Relaxed structures from a DFT study of C on S's site in free-standing monolayer 1T-PtS2

They can include metastable forms and reference structures, such as a clean host or a free molecule. Learned potentials proposed many of the starting structures, and made any amorphous part.

A slab (CPt25S49, charge -1, net moment 1 μB), relaxed in HSE06:
75
Lattice="17.6268 0 0 -8.8134 15.2653 0 0 0 18" pbc="T T F"
S 1.779 1.008 7.672
S 15.848 1.008 7.672
S 0 4.09 7.671
S 5.308 1.033 7.789
S 8.813 1.034 7.833
S 12.319 1.033 7.789
S 3.616 4.123 7.752
S 14.011 4.123 7.752
S -1.786 7.134 7.789
S 1.786 7.134 7.789
S -3.539 10.169 7.833
S 0 10.176 7.802
S 3.539 10.169 7.834
S 8.813 13.125 7.752
S -5.291 13.205 7.789
S -1.764 13.231 7.802
S 1.764 13.231 7.802
S 5.291 13.205 7.789
S 7.064 4.08 7.868
S 10.563 4.08 7.868
S 5.303 7.131 7.869
S 8.813 7.124 7.893
S 12.324 7.131 7.868
S 7.052 10.161 7.868
S 10.575 10.161 7.868
Pt 0 0.086 8.908
Pt -1.688 3.01 8.908
Pt 1.688 3.01 8.908
Pt 3.515 0.006 8.964
Pt 7.046 0.002 9.034
Pt 10.58 0.002 9.034
Pt 14.111 0.006 8.964
Pt 5.275 3.051 9.042
Pt 12.352 3.051 9.042
Pt -3.517 6.095 9.042
Pt 0 6.095 8.964
Pt 3.517 6.096 9.043
Pt -1.762 9.155 9.034
Pt 1.762 9.155 9.034
Pt -7.056 12.225 9.043
Pt -3.529 12.215 9.034
Pt 0 12.212 9.028
Pt 3.529 12.215 9.034
Pt 7.056 12.225 9.043
Pt 8.813 3.05 9.088
Pt 7.047 6.104 9.104
Pt 10.58 6.104 9.104
Pt -5.286 9.161 9.088
Pt 5.286 9.161 9.088
Pt 8.813 9.164 9.104
C 0 2.035 9.617
S 3.449 2.03 10.18
S 14.178 2.03 10.18
S -1.72 5.025 10.18
S 1.72 5.025 10.18
S 0 8.113 10.235
S -7.084 14.317 10.18
S -3.55 14.262 10.235
S 3.55 14.262 10.235
S 7.084 14.317 10.18
S 7.033 2.013 10.29
S 10.594 2.013 10.29
S 5.259 5.072 10.287
S 8.813 5.077 10.328
S 12.368 5.071 10.287
S -3.497 8.137 10.29
S 3.497 8.137 10.29
S 7.041 8.147 10.329
S 10.586 8.147 10.329
S -5.278 11.221 10.29
S -1.758 11.197 10.259
S 1.758 11.197 10.259
S 5.278 11.221 10.29
S 8.813 11.229 10.287
S 0 14.242 10.259

A slab (CPt25S49, charge -2), relaxed in HSE06:
75
Lattice="17.6268 0 0 -8.8134 15.2653 0 0 0 18" pbc="T T F"
S 1.756 1.021 7.682
S 15.87 1.021 7.683
S 0 4.064 7.683
S 3.693 4.168 7.685
S 13.934 4.167 7.687
S 8.813 13.036 7.686
S 5.307 1.039 7.764
S 8.813 1.043 7.807
S 12.32 1.039 7.764
S -1.791 7.13 7.764
S 1.791 7.13 7.764
S -3.547 10.164 7.807
S 0 10.172 7.761
S 3.547 10.164 7.807
S -5.297 13.203 7.764
S -1.767 13.232 7.761
S 1.767 13.232 7.761
S 5.297 13.203 7.764
S 7.076 4.085 7.85
S 10.551 4.085 7.851
S 5.313 7.139 7.85
S 8.813 7.124 7.878
S 12.314 7.139 7.851
S 7.05 10.148 7.851
S 10.576 10.148 7.851
Pt 3.512 0.008 8.942
Pt 14.115 0.008 8.943
Pt 0 0.101 8.915
Pt -1.675 3.003 8.916
Pt 1.675 3.003 8.915
Pt 0 6.091 8.943
Pt 7.045 0.001 9.002
Pt 10.581 0.001 9.002
Pt 5.281 3.055 9.017
Pt 12.346 3.055 9.018
Pt 3.523 6.099 9.017
Pt 14.104 6.099 9.018
Pt -1.761 9.154 9.002
Pt 1.761 9.154 9.002
Pt -3.529 12.216 9.002
Pt 0 12.212 8.986
Pt 3.529 12.216 9.002
Pt 7.056 12.218 9.018
Pt 10.571 12.218 9.017
Pt 8.813 3.05 9.075
Pt 7.049 6.105 9.089
Pt 10.578 6.105 9.089
Pt -5.285 9.161 9.075
Pt 5.285 9.161 9.075
Pt 8.813 9.161 9.089
C 0 2.036 9.84
S 3.46 2.032 10.153
S 14.167 2.031 10.154
S -1.726 5.034 10.154
S 1.727 5.034 10.153
S 0 8.122 10.205
S -1.753 11.201 10.223
S 1.753 11.2 10.223
S 0 14.236 10.223
S -7.08 14.306 10.153
S -3.543 14.258 10.205
S 3.542 14.257 10.206
S 7.08 14.306 10.153
S 7.034 2 10.276
S 10.593 2 10.276
S 5.259 5.072 10.265
S 8.813 5.075 10.318
S 12.368 5.072 10.266
S -3.486 8.145 10.276
S 3.486 8.145 10.276
S 7.039 8.148 10.318
S 10.588 8.148 10.318
S -5.266 11.227 10.276
S 5.266 11.227 10.276
S 8.813 11.228 10.265

A slab (CPt25S49, charge -2, net moment 2 μB), relaxed in HSE06:
75
Lattice="17.6268 0 0 -8.8134 15.2653 0 0 0 18" pbc="T T F"
S 1.619 1.1 7.582
S 15.815 1.021 7.687
S -0.027 4.112 7.687
S 12.313 1.048 7.825
S 3.618 4.121 7.783
S 13.986 4.138 7.79
S -1.801 7.131 7.825
S 1.779 7.135 7.821
S 8.817 13.125 7.783
S 5.287 13.21 7.821
S 5.326 1.004 7.88
S 8.815 1.042 7.89
S 7.069 4.074 7.925
S 10.553 4.085 7.929
S 5.308 7.128 7.901
S 8.816 7.122 7.946
S 12.315 7.137 7.929
S -3.546 10.164 7.89
S -0.003 10.175 7.852
S 3.541 10.168 7.864
S 7.057 10.157 7.902
S 10.582 10.159 7.925
S -5.257 13.205 7.88
S -1.756 13.226 7.887
S 1.763 13.234 7.852
Pt -0.022 0.102 8.916
Pt -1.699 3.016 8.93
Pt 1.664 3.021 8.915
Pt 3.509 0.01 9.014
Pt 14.103 0.009 8.999
Pt -0.007 6.101 8.999
Pt 10.586 0.001 9.086
Pt 5.264 3.043 9.09
Pt 12.346 3.055 9.093
Pt 3.515 6.094 9.072
Pt 14.103 6.099 9.093
Pt -1.758 9.15 9.086
Pt 1.765 9.153 9.072
Pt 5.288 9.16 9.12
Pt -7.054 12.238 9.09
Pt -3.511 12.209 9.119
Pt 0.009 12.207 9.092
Pt 3.532 12.214 9.072
Pt 7.056 12.228 9.072
Pt -1.752 15.255 9.119
Pt 8.808 3.049 9.152
Pt 7.043 6.102 9.151
Pt 10.574 6.107 9.165
Pt -5.287 9.166 9.153
Pt 8.813 9.168 9.151
C -0.01 2.041 9.629
S 3.406 2.04 10.189
S 14.178 2.03 10.214
S -1.72 5.025 10.215
S 1.72 5.033 10.214
S -7.114 14.349 10.189
S 7.078 14.312 10.214
S 10.596 2.008 10.348
S 5.247 5.077 10.327
S 12.365 5.074 10.347
S -3.492 8.138 10.348
S 0.011 8.115 10.285
S 3.501 8.136 10.323
S -1.733 11.179 10.331
S 1.775 11.187 10.307
S 5.281 11.218 10.323
S 8.803 11.236 10.327
S 0.029 14.23 10.331
S 3.554 14.251 10.285
S 7.023 2.015 10.353
S 8.804 5.082 10.39
S 7.034 8.151 10.371
S 10.577 8.153 10.39
S -5.284 11.229 10.353
S -3.387 14.168 10.418

A slab (CPt25S49, charge +2, net moment 2 μB), relaxed in rev-vdW-DF2:
75
Lattice="17.756 0 0 -8.878 15.3771 0 0 0 18" pbc="T T F"
S 1.822 1.001 7.644
S 15.933 1.001 7.644
S -0.001 4.157 7.645
S 5.338 1.03 7.795
S 8.878 1.034 7.835
S 12.418 1.03 7.795
S 3.582 4.12 7.769
S 14.174 4.12 7.768
S -1.785 7.185 7.796
S 1.785 7.185 7.796
S -3.56 10.247 7.838
S 3.56 10.247 7.838
S 0 10.254 7.827
S -5.325 13.315 7.796
S -1.774 13.326 7.826
S 1.774 13.326 7.826
S 5.325 13.314 7.796
S 8.878 13.291 7.774
S 7.112 4.104 7.855
S 10.645 4.104 7.855
S 5.334 7.183 7.857
S 8.878 7.176 7.876
S 12.422 7.183 7.856
S 7.1 10.241 7.858
S 10.656 10.241 7.858
Pt 3.548 0.003 8.999
Pt 14.207 0.002 8.999
Pt 0 0.102 8.955
Pt -1.69 3.029 8.957
Pt 1.689 3.029 8.956
Pt 5.3 3.083 9.048
Pt 12.456 3.083 9.048
Pt 0 6.149 9
Pt 3.545 6.125 9.05
Pt 14.212 6.125 9.049
Pt 7.098 0.002 9.063
Pt 10.658 0.002 9.063
Pt 8.878 3.074 9.107
Pt 7.098 6.148 9.111
Pt 10.658 6.148 9.111
Pt -5.325 9.227 9.11
Pt -1.775 9.222 9.065
Pt 1.775 9.222 9.066
Pt 5.325 9.227 9.11
Pt 8.878 9.23 9.112
Pt -3.555 12.305 9.065
Pt 0 12.302 9.069
Pt 3.555 12.305 9.065
Pt 7.122 12.319 9.051
Pt 10.634 12.319 9.051
C 0 2.053 9.437
S 3.467 2.045 10.247
S 14.289 2.045 10.247
S -1.728 5.057 10.249
S 1.728 5.057 10.248
S -7.14 14.429 10.245
S 7.14 14.429 10.245
S 7.069 2.05 10.309
S 10.687 2.05 10.309
S 5.303 5.112 10.329
S 12.453 5.112 10.329
S -3.534 8.172 10.312
S 0 8.169 10.292
S 3.534 8.173 10.312
S -5.343 11.305 10.312
S -1.782 11.274 10.316
S 1.781 11.274 10.316
S 5.343 11.305 10.312
S 8.878 11.302 10.331
S -3.58 14.37 10.29
S 0 14.36 10.314
S 3.58 14.369 10.29
S 8.878 5.124 10.354
S 7.102 8.201 10.356
S 10.654 8.201 10.356

A slab (CPt25S49, charge +1, net moment 1 μB), relaxed in rev-vdW-DF2:
75
Lattice="17.756 0 0 -8.878 15.3771 0 0 0 18" pbc="T T F"
S -0.001 4.174 7.649
S 1.822 1.014 7.651
S 15.933 1.015 7.652
S 5.337 1.03 7.8
S 8.878 1.031 7.844
S 12.418 1.03 7.8
S 3.583 4.12 7.775
S 14.173 4.119 7.777
S -1.785 7.195 7.792
S 1.784 7.195 7.792
S -3.557 10.252 7.839
S 0 10.261 7.828
S 3.557 10.252 7.839
S -5.325 13.317 7.802
S -1.774 13.33 7.831
S 1.774 13.33 7.832
S 5.324 13.317 7.803
S 8.878 13.286 7.762
S 7.111 4.094 7.857
S 10.646 4.094 7.858
S 5.329 7.175 7.853
S 8.878 7.173 7.868
S 12.427 7.176 7.853
S 7.102 10.248 7.854
S 10.654 10.247 7.854
Pt -0.001 0.086 8.944
Pt 3.543 0.006 9.005
Pt 14.212 0.006 9.006
Pt -1.674 3.044 8.962
Pt 1.674 3.044 8.96
Pt 0 6.162 9
Pt 7.096 0.005 9.071
Pt 10.66 0.005 9.072
Pt 5.299 3.079 9.052
Pt 8.878 3.071 9.104
Pt 12.457 3.078 9.053
Pt -3.535 6.132 9.054
Pt 3.535 6.132 9.054
Pt 7.099 6.143 9.102
Pt 10.657 6.143 9.102
Pt -5.325 9.225 9.097
Pt -1.776 9.229 9.068
Pt 1.775 9.229 9.068
Pt 5.325 9.225 9.097
Pt 8.878 9.227 9.103
Pt -7.113 12.317 9.058
Pt -3.556 12.307 9.07
Pt 0 12.306 9.078
Pt 3.556 12.306 9.07
Pt 7.113 12.318 9.059
C 0.003 2.003 9.457
S -7.144 14.415 10.241
S 7.143 14.415 10.242
S 3.46 2.052 10.25
S 7.07 2.052 10.324
S 10.687 2.052 10.324
S 14.296 2.051 10.253
S -1.719 5.066 10.252
S 1.72 5.066 10.251
S 5.297 5.114 10.322
S 12.459 5.114 10.322
S -3.534 8.175 10.312
S 0 8.179 10.297
S 3.534 8.176 10.312
S 7.099 8.198 10.345
S 10.657 8.198 10.345
S -5.336 11.294 10.317
S -1.78 11.278 10.319
S 1.78 11.278 10.32
S 5.336 11.294 10.317
S 8.878 11.297 10.321
S -3.584 14.372 10.295
S 0 14.361 10.321
S 3.584 14.371 10.296
S 8.878 5.123 10.351

A slab (CPt25S49), relaxed in rev-vdW-DF2:
75
Lattice="17.756 0 0 -8.878 15.3771 0 0 0 18" pbc="T T F"
S 1.824 0.996 7.647
S 15.932 0.997 7.647
S 0 4.157 7.647
S 5.347 1.029 7.803
S 8.878 1.03 7.846
S 12.41 1.029 7.802
S 3.6 4.128 7.767
S 14.156 4.128 7.767
S -1.789 7.191 7.803
S 1.789 7.191 7.802
S -3.556 10.249 7.847
S 3.555 10.249 7.846
S 0 10.255 7.832
S -5.32 13.308 7.803
S -1.773 13.325 7.832
S 1.773 13.325 7.831
S 5.32 13.308 7.802
S 8.878 13.271 7.767
S 7.106 4.1 7.863
S 10.65 4.1 7.863
S 5.328 7.179 7.863
S 8.878 7.176 7.878
S 12.428 7.179 7.863
S 7.1 10.249 7.863
S 10.656 10.249 7.863
Pt 0 0.096 8.936
Pt -1.693 3.027 8.936
Pt 1.692 3.027 8.936
Pt 3.549 0.001 9.001
Pt 14.208 0.002 9
Pt 0 6.147 9
Pt 7.1 0.001 9.075
Pt 10.656 0.001 9.074
Pt 5.308 3.071 9.066
Pt 8.878 3.073 9.103
Pt 12.449 3.07 9.065
Pt -3.537 6.136 9.066
Pt 3.537 6.136 9.065
Pt 7.097 6.148 9.11
Pt 10.658 6.148 9.11
Pt -5.325 9.228 9.103
Pt -1.775 9.223 9.075
Pt 1.775 9.223 9.075
Pt 5.325 9.228 9.103
Pt 8.878 9.232 9.11
Pt -7.108 12.321 9.066
Pt -3.553 12.304 9.075
Pt 0 12.302 9.08
Pt 3.553 12.304 9.074
Pt 7.108 12.321 9.065
C 0 2.051 9.453
S 3.466 2.048 10.236
S 14.289 2.048 10.236
S -1.731 5.053 10.236
S 1.731 5.053 10.236
S -7.143 14.426 10.236
S 7.143 14.427 10.236
S 7.08 2.044 10.33
S 10.676 2.044 10.33
S 5.3 5.11 10.324
S 12.456 5.11 10.325
S -3.535 8.185 10.33
S 0 8.167 10.299
S 3.535 8.185 10.33
S -5.332 11.299 10.331
S -1.777 11.276 10.325
S 1.777 11.276 10.325
S 5.332 11.299 10.33
S 8.878 11.308 10.324
S -3.58 14.369 10.299
S 0 14.354 10.325
S 3.58 14.369 10.298
S 8.878 5.12 10.353
S 7.098 8.204 10.353
S 10.658 8.204 10.353

A slab (CPt25S49, charge -1, net moment 1 μB), relaxed in rev-vdW-DF2:
75
Lattice="17.756 0 0 -8.878 15.3771 0 0 0 18" pbc="T T F"
S 1.794 1.015 7.649
S 15.962 1.014 7.65
S 0 4.122 7.649
S 3.633 4.148 7.744
S 14.123 4.147 7.744
S 8.878 13.233 7.745
S 5.348 1.038 7.776
S 8.878 1.039 7.823
S 12.408 1.038 7.776
S -1.797 7.188 7.775
S 1.798 7.188 7.776
S -3.563 10.245 7.822
S 3.563 10.245 7.823
S 0 10.251 7.794
S -5.328 13.302 7.776
S -1.776 13.327 7.794
S 1.776 13.327 7.795
S 5.328 13.302 7.776
S 7.114 4.107 7.852
S 10.642 4.107 7.852
S 5.338 7.183 7.852
S 8.878 7.176 7.875
S 12.417 7.183 7.852
S 7.103 10.238 7.853
S 10.653 10.238 7.853
Pt 0 0.092 8.92
Pt -1.696 3.029 8.919
Pt 1.696 3.03 8.919
Pt 3.546 0.003 8.971
Pt 7.097 0.001 9.044
Pt 10.658 0.001 9.045
Pt 14.21 0.003 8.972
Pt 5.313 3.071 9.049
Pt 12.443 3.071 9.049
Pt -3.541 6.141 9.049
Pt 0 6.145 8.971
Pt 3.541 6.141 9.049
Pt -1.774 9.222 9.044
Pt 1.774 9.222 9.044
Pt -7.106 12.316 9.05
Pt -3.555 12.305 9.044
Pt 0 12.302 9.041
Pt 3.555 12.305 9.045
Pt 7.106 12.316 9.05
Pt 8.878 3.073 9.092
Pt 7.099 6.149 9.106
Pt 10.657 6.149 9.106
Pt -5.325 9.228 9.092
Pt 5.325 9.228 9.093
Pt 8.878 9.231 9.106
C 0 2.051 9.604
S 3.473 2.044 10.205
S 14.283 2.044 10.205
S -1.73 5.061 10.205
S 1.73 5.061 10.205
S -7.136 14.424 10.205
S 7.136 14.424 10.205
S 7.084 2.031 10.317
S 10.672 2.031 10.317
S 5.298 5.109 10.312
S 12.458 5.109 10.312
S -3.525 8.194 10.317
S 0 8.174 10.268
S 3.525 8.194 10.317
S -5.319 11.302 10.317
S -1.771 11.279 10.291
S 1.771 11.279 10.291
S 5.319 11.302 10.318
S 8.878 11.31 10.313
S 0 14.347 10.291
S -3.575 14.365 10.268
S 3.574 14.365 10.268
S 8.878 5.116 10.351
S 7.094 8.206 10.351
S 10.662 8.206 10.351

A slab (CPt25S49, charge -2, net moment 2 μB), relaxed in rev-vdW-DF2:
75
Lattice="17.756 0 0 -8.878 15.3771 0 0 0 18" pbc="T T F"
S 1.784 1.02 7.631
S 15.951 1.02 7.643
S -0.011 4.129 7.643
S 3.629 4.153 7.732
S 14.118 4.151 7.741
S 8.871 13.233 7.732
S 5.342 1.035 7.764
S 12.405 1.037 7.776
S 8.87 1.05 7.811
S 7.114 4.107 7.848
S -1.798 7.191 7.776
S 1.788 7.196 7.782
S 5.328 7.189 7.85
S -3.577 10.246 7.811
S 3.554 10.25 7.836
S 7.092 10.244 7.85
S 10.654 10.238 7.848
S -0.003 10.257 7.783
S -5.328 13.309 7.765
S -1.79 13.335 7.78
S 1.769 13.327 7.783
S 5.316 13.306 7.782
S 10.638 4.116 7.851
S 8.871 7.18 7.892
S 12.409 7.182 7.851
Pt -0.005 0.096 8.909
Pt -1.7 3.032 8.917
Pt 1.69 3.031 8.909
Pt 3.538 0.008 8.96
Pt 7.094 0.006 9.033
Pt 10.656 0.001 9.041
Pt 14.205 0.009 8.974
Pt 5.308 3.078 9.042
Pt 12.439 3.072 9.049
Pt -3.544 6.144 9.049
Pt -0.008 6.146 8.974
Pt 3.539 6.141 9.048
Pt -1.775 9.224 9.041
Pt 1.759 9.226 9.05
Pt -3.56 12.306 9.034
Pt -0.003 12.303 9.034
Pt 7.105 12.317 9.048
Pt 10.642 12.317 9.042
Pt 8.874 3.078 9.091
Pt 7.092 6.15 9.113
Pt 10.652 6.152 9.113
Pt 5.33 9.224 9.098
Pt 8.874 9.236 9.113
Pt 12.425 9.228 9.091
Pt 3.543 12.316 9.05
C -0.002 2.052 9.606
S 3.465 2.047 10.195
S 14.284 2.053 10.21
S -1.738 5.056 10.211
S 1.729 5.058 10.202
S -7.143 14.429 10.195
S 7.138 14.426 10.202
S 7.079 2.033 10.309
S 10.667 2.042 10.318
S 5.293 5.116 10.316
S 12.455 5.111 10.315
S -3.537 8.194 10.318
S -0.008 8.168 10.279
S 3.529 8.191 10.318
S -5.324 11.305 10.31
S -1.778 11.281 10.28
S 1.767 11.282 10.295
S 5.325 11.301 10.318
S 8.869 11.31 10.316
S -3.577 14.367 10.255
S -0.005 14.352 10.28
S 3.575 14.376 10.279
S 8.89 5.106 10.367
S 7.088 8.209 10.369
S 10.677 8.2 10.367
